Relaxed structures: Fm-3m LaH2(111) on Fm-3m LiF(100)

3 cells of LaH2(111) on 5 of LiF(100), with [10-1] along [001]; the film is strained by −0.7% and −4.5% in the plane and +1.1% along its normal. The learned potential PET-MAD placed the film on the substrate, for up to three pairs of terminations. DFT then relaxed up to 6 Å on each side of the interface, with the rest of the substrate held and the rest of the film rigid, and the same atoms of each slab alone.

The interface (45 F, 24 H, 12 La and 45 Li atoms), relaxed in r2SCAN+rVV10:
126
Lattice="2.8046 2.8046 0 -8.4139 5.6093 0 0 0 43.2" pbc="T T F"
F -1.398 1.402 6.66
Li -2.803 2.803 6.743
Li 0.001 2.803 6.743
F -4.202 4.207 6.66
F -1.398 4.207 6.66
Li -5.608 5.607 6.743
Li -2.803 5.607 6.743
F -7.007 7.011 6.66
F -4.202 7.011 6.66
Li -5.608 8.412 6.743
Li -1.398 1.404 8.676
F -2.802 2.804 8.687
F 0.003 2.804 8.687
Li -4.203 4.209 8.676
Li -1.398 4.209 8.676
F -8.411 5.609 8.687
F -5.607 5.609 8.687
F -2.802 5.609 8.687
Li -7.007 7.013 8.676
Li -4.203 7.013 8.676
Li 0 0 10.676
F -1.402 1.402 10.676
F 1.402 1.402 10.676
Li -2.805 2.805 10.676
Li 0 2.805 10.676
F -4.207 4.207 10.676
F -1.402 4.207 10.676
Li -5.609 5.609 10.676
Li -2.805 5.609 10.676
F -4.207 7.012 10.676
F 0 0 12.659
Li -1.402 1.402 12.659
Li 1.402 1.402 12.659
F -2.805 2.805 12.659
F 0 2.805 12.659
Li -4.207 4.207 12.659
Li -1.402 4.207 12.659
F -5.609 5.609 12.659
F -2.805 5.609 12.659
Li -4.207 7.012 12.659
Li 0 0 14.642
F -1.402 1.402 14.642
F 1.402 1.402 14.642
Li -2.805 2.805 14.642
Li 0 2.805 14.642
F -4.207 4.207 14.642
F -1.402 4.207 14.642
Li -5.609 5.609 14.642
Li -2.805 5.609 14.642
F -4.207 7.012 14.642
F 0 0 16.625
Li -1.402 1.402 16.625
Li 1.402 1.402 16.625
F -2.805 2.805 16.625
F 0 2.805 16.625
Li -4.207 4.207 16.625
Li -1.402 4.207 16.625
F -5.609 5.609 16.625
F -2.805 5.609 16.625
Li -4.207 7.012 16.625
F -1.394 1.395 18.598
Li -2.812 2.812 18.602
Li 0.015 2.79 18.598
F -4.224 4.224 18.641
F -1.417 4.222 18.601
Li -2.822 5.627 18.635
F -6.992 6.992 18.635
Li -5.594 8.4 18.644
Li -5.611 5.612 18.65
F -4.205 7.01 18.658
F -2.824 2.825 20.543
F 0.016 2.79 20.528
Li -1.386 1.387 20.557
Li -1.412 4.218 20.551
Li -4.221 4.222 20.652
F -2.834 5.639 20.685
Li -6.984 6.985 20.69
Li -4.22 7.026 20.732
F -5.591 8.397 20.654
F -5.596 5.596 20.752
Li -0.022 2.828 22.398
F -1.369 4.175 22.445
F -1.439 1.44 22.502
Li -2.767 2.768 22.468
Li -0.089 0.09 22.74
F 1.344 1.461 22.679
Li -2.732 5.538 22.663
F -4.117 4.119 22.806
Li -5.597 5.599 22.877
F -4.237 7.043 22.917
H -0.537 0.537 24.904
H -5.299 5.301 24.933
H -1.522 4.327 25.027
La 0.079 2.727 25.89
La -3.692 3.693 25.851
La -4.586 7.393 25.853
H -2.095 2.096 26.637
H -6.752 6.754 26.648
H -3.021 5.827 26.657
H 0.085 2.717 28.209
H -3.65 3.647 28.209
H -4.587 7.389 28.216
La -2.07 2.067 29.087
La -3.006 5.808 29.083
La -6.743 6.74 29.083
H -0.482 0.478 29.955
H -1.417 4.217 29.955
H -5.157 5.152 29.955
H -2.072 2.068 31.531
H -3.007 5.807 31.531
H -6.746 6.742 31.531
La -0.487 0.483 32.399
La -1.422 4.222 32.399
La -5.162 5.157 32.399
H 0.155 2.646 33.295
H -3.585 3.581 33.295
H -4.519 7.32 33.295
H -0.488 0.475 34.843
H -1.423 4.215 34.843
H -5.162 5.149 34.843
La 0.162 2.635 35.636
La -3.577 3.57 35.636
La -4.512 7.309 35.636
H -1.999 1.992 36.593
H -2.934 5.732 36.593
H -6.673 6.667 36.593

The strained slab of Fm-3m LaH2(111) alone (24 H and 12 La atoms), relaxed in r2SCAN+rVV10:
36
Lattice="2.8046 2.8046 0 -8.4139 5.6093 0 0 0 25.6" pbc="T T F"
H -0.578 0.58 6.948
H -1.513 4.32 6.948
H -5.253 5.255 6.948
La 0.067 2.74 7.928
La -3.672 3.675 7.928
La -4.607 7.415 7.928
H -2.089 2.092 8.701
H -3.024 5.832 8.701
H -6.763 6.767 8.701
H 0.078 2.73 10.261
H -3.662 3.665 10.261
H -4.597 7.405 10.261
La -2.08 2.084 11.139
La -3.015 5.823 11.139
La -6.755 6.758 11.139
H -0.494 0.497 12.007
H -1.429 4.236 12.007
H -5.169 5.171 12.007
H -2.084 2.087 13.583
H -3.019 5.826 13.583
H -6.759 6.761 13.583
La -0.499 0.502 14.451
La -1.434 4.241 14.451
La -5.174 5.176 14.451
H 0.143 2.665 15.347
H -3.597 3.599 15.347
H -4.532 7.339 15.347
H -0.5 0.494 16.895
H -1.435 4.234 16.895
H -5.175 5.168 16.895
La 0.15 2.654 17.689
La -3.589 3.589 17.689
La -4.524 7.328 17.689
H -2.011 2.011 18.646
H -2.946 5.751 18.646
H -6.685 6.686 18.646
